Relaxed structures: Nb10Si7

One point defect at a time was put into Nb10Si7: Si vacancy (6-fold site); Nb vacancy (site 2 of 3); Nb interstitial. The perfect cell has 34 atoms. Its lattice was held, and the atoms relaxed.

A neutral Si vacancy (6-fold site) in Nb10Si7 (P-31m), 34-atom cell, relaxed in r2SCAN:
{"group": "P-31m", "cell": {"a": 7.682, "c": 10.629}, "sites": [["Nb", "2c", "1/3", "2/3", 0], ["Nb", "2d", "1/3", "2/3", 0.5], ["Nb", "4h", "1/3", "2/3", 0.2484], ["Nb", "6k", 0, 0.2519, 0.1248], ["Nb", "6k", 0, 0.2611, 0.6337], ["Si", "1b", 0, 0, 0.5], ["Si", "6k", 0, 0.3914, 0.3715], ["Si", "6k", 0, 0.3935, 0.8782]]}

A neutral Si vacancy (6-fold site) in Nb10Si7 (P-31m), 34-atom cell, relaxed in PBEsol:
{"group": "P-31m", "cell": {"a": 7.637, "c": 10.568}, "sites": [["Nb", "2c", "1/3", "2/3", 0], ["Nb", "2d", "1/3", "2/3", 0.5], ["Nb", "4h", "1/3", "2/3", 0.2486], ["Nb", "6k", 0, 0.2504, 0.1244], ["Nb", "6k", 0, 0.2616, 0.6341], ["Si", "1b", 0, 0, 0.5], ["Si", "6k", 0, 0.3909, 0.3721], ["Si", "6k", 0, 0.3941, 0.8782]]}

A neutral Si vacancy (6-fold site) in Nb10Si7 (P-31m), 34-atom cell, relaxed in r2SCAN+SOC:
{"group": "P-31m", "cell": {"a": 7.682, "c": 10.63}, "sites": [["Nb", "2c", "1/3", "2/3", 0], ["Nb", "2d", "1/3", "2/3", 0.5], ["Nb", "4h", "1/3", "2/3", 0.2484], ["Nb", "6k", 0, 0.252, 0.1247], ["Nb", "6k", 0, 0.2611, 0.6337], ["Si", "1b", 0, 0, 0.5], ["Si", "6k", 0, 0.3914, 0.3716], ["Si", "6k", 0, 0.3935, 0.8781]]}

A neutral Nb vacancy (site 2 of 3) in Nb10Si7 (P-31m), 34-atom cell, relaxed in r2SCAN:
{"group": "P312", "cell": {"a": 7.682, "c": 10.629}, "sites": [["Nb", "1d", "1/3", "2/3", 0.5], ["Nb", "1e", "2/3", "1/3", 0], ["Nb", "1f", "2/3", "1/3", 0.5], ["Nb", "2h", "1/3", "2/3", 0.2379], ["Nb", "2i", "2/3", "1/3", 0.2498], ["Nb", "6l", 0.261, 0.001, 0.8789], ["Nb", "6l", 0.2619, 0.0026, 0.3862], ["Si", "2g", 0, 0, 0.2523], ["Si", "6l", 0.0025, 0.3954, 0.6283], ["Si", "6l", 0.0067, 0.3994, 0.1174]]}

A neutral Nb vacancy (site 2 of 3) in Nb10Si7 (P-31m), 34-atom cell, relaxed in PBEsol:
{"group": "P312", "cell": {"a": 7.637, "c": 10.568}, "sites": [["Nb", "1d", "1/3", "2/3", 0.5], ["Nb", "1e", "2/3", "1/3", 0], ["Nb", "1f", "2/3", "1/3", 0.5], ["Nb", "2h", "1/3", "2/3", 0.2379], ["Nb", "2i", "2/3", "1/3", 0.2496], ["Nb", "6l", 0.261, 0.0017, 0.8793], ["Nb", "6l", 0.2626, 0.0025, 0.3864], ["Si", "2g", 0, 0, 0.2529], ["Si", "6l", 0.0025, 0.3949, 0.629], ["Si", "6l", 0.0071, 0.3993, 0.1175]]}

A neutral Nb vacancy (site 2 of 3) in Nb10Si7 (P-31m), 34-atom cell, relaxed in r2SCAN+SOC:
{"group": "P312", "cell": {"a": 7.682, "c": 10.63}, "sites": [["Nb", "1d", "1/3", "2/3", 0.5], ["Nb", "1e", "2/3", "1/3", 0], ["Nb", "1f", "2/3", "1/3", 0.5], ["Nb", "2h", "1/3", "2/3", 0.2379], ["Nb", "2i", "2/3", "1/3", 0.2498], ["Nb", "6l", 0.2611, 0.001, 0.879], ["Nb", "6l", 0.2619, 0.0026, 0.3862], ["Si", "2g", 0, 0, 0.2522], ["Si", "6l", 0.0025, 0.3954, 0.6283], ["Si", "6l", 0.0066, 0.3992, 0.1176]]}

A neutral Nb interstitial in Nb10Si7 (P-31m), 34-atom cell, relaxed in r2SCAN:
{"group": "P-31m", "cell": {"a": 7.682, "c": 10.629}, "sites": [["Nb", "1a", 0, 0, 0], ["Nb", "2c", "1/3", "2/3", 0], ["Nb", "2d", "1/3", "2/3", 0.5], ["Nb", "4h", "1/3", "2/3", 0.2502], ["Nb", "6k", 0, 0.2596, 0.3825], ["Nb", "6k", 0, 0.2858, 0.8673], ["Si", "2e", 0, 0, 0.2468], ["Si", "6k", 0, 0.38, 0.1241], ["Si", "6k", 0, 0.3953, 0.6193]]}

A neutral Nb interstitial in Nb10Si7 (P-31m), 34-atom cell, relaxed in PBEsol:
{"group": "P-31m", "cell": {"a": 7.637, "c": 10.568}, "sites": [["Nb", "1a", 0, 0, 0], ["Nb", "2c", "1/3", "2/3", 0], ["Nb", "2d", "1/3", "2/3", 0.5], ["Nb", "4h", "1/3", "2/3", 0.2502], ["Nb", "6k", 0, 0.2596, 0.3826], ["Nb", "6k", 0, 0.2867, 0.8678], ["Si", "2e", 0, 0, 0.2462], ["Si", "6k", 0, 0.3791, 0.1247], ["Si", "6k", 0, 0.3949, 0.6198]]}

A neutral Nb interstitial in Nb10Si7 (P-31m), 34-atom cell, relaxed in r2SCAN+SOC:
{"group": "P-31m", "cell": {"a": 7.682, "c": 10.63}, "sites": [["Nb", "1a", 0, 0, 0], ["Nb", "2c", "1/3", "2/3", 0], ["Nb", "2d", "1/3", "2/3", 0.5], ["Nb", "4h", "1/3", "2/3", 0.2502], ["Nb", "6k", 0, 0.2596, 0.3824], ["Nb", "6k", 0, 0.286, 0.8672], ["Si", "2e", 0, 0, 0.2467], ["Si", "6k", 0, 0.3798, 0.1241], ["Si", "6k", 0, 0.3952, 0.6193]]}
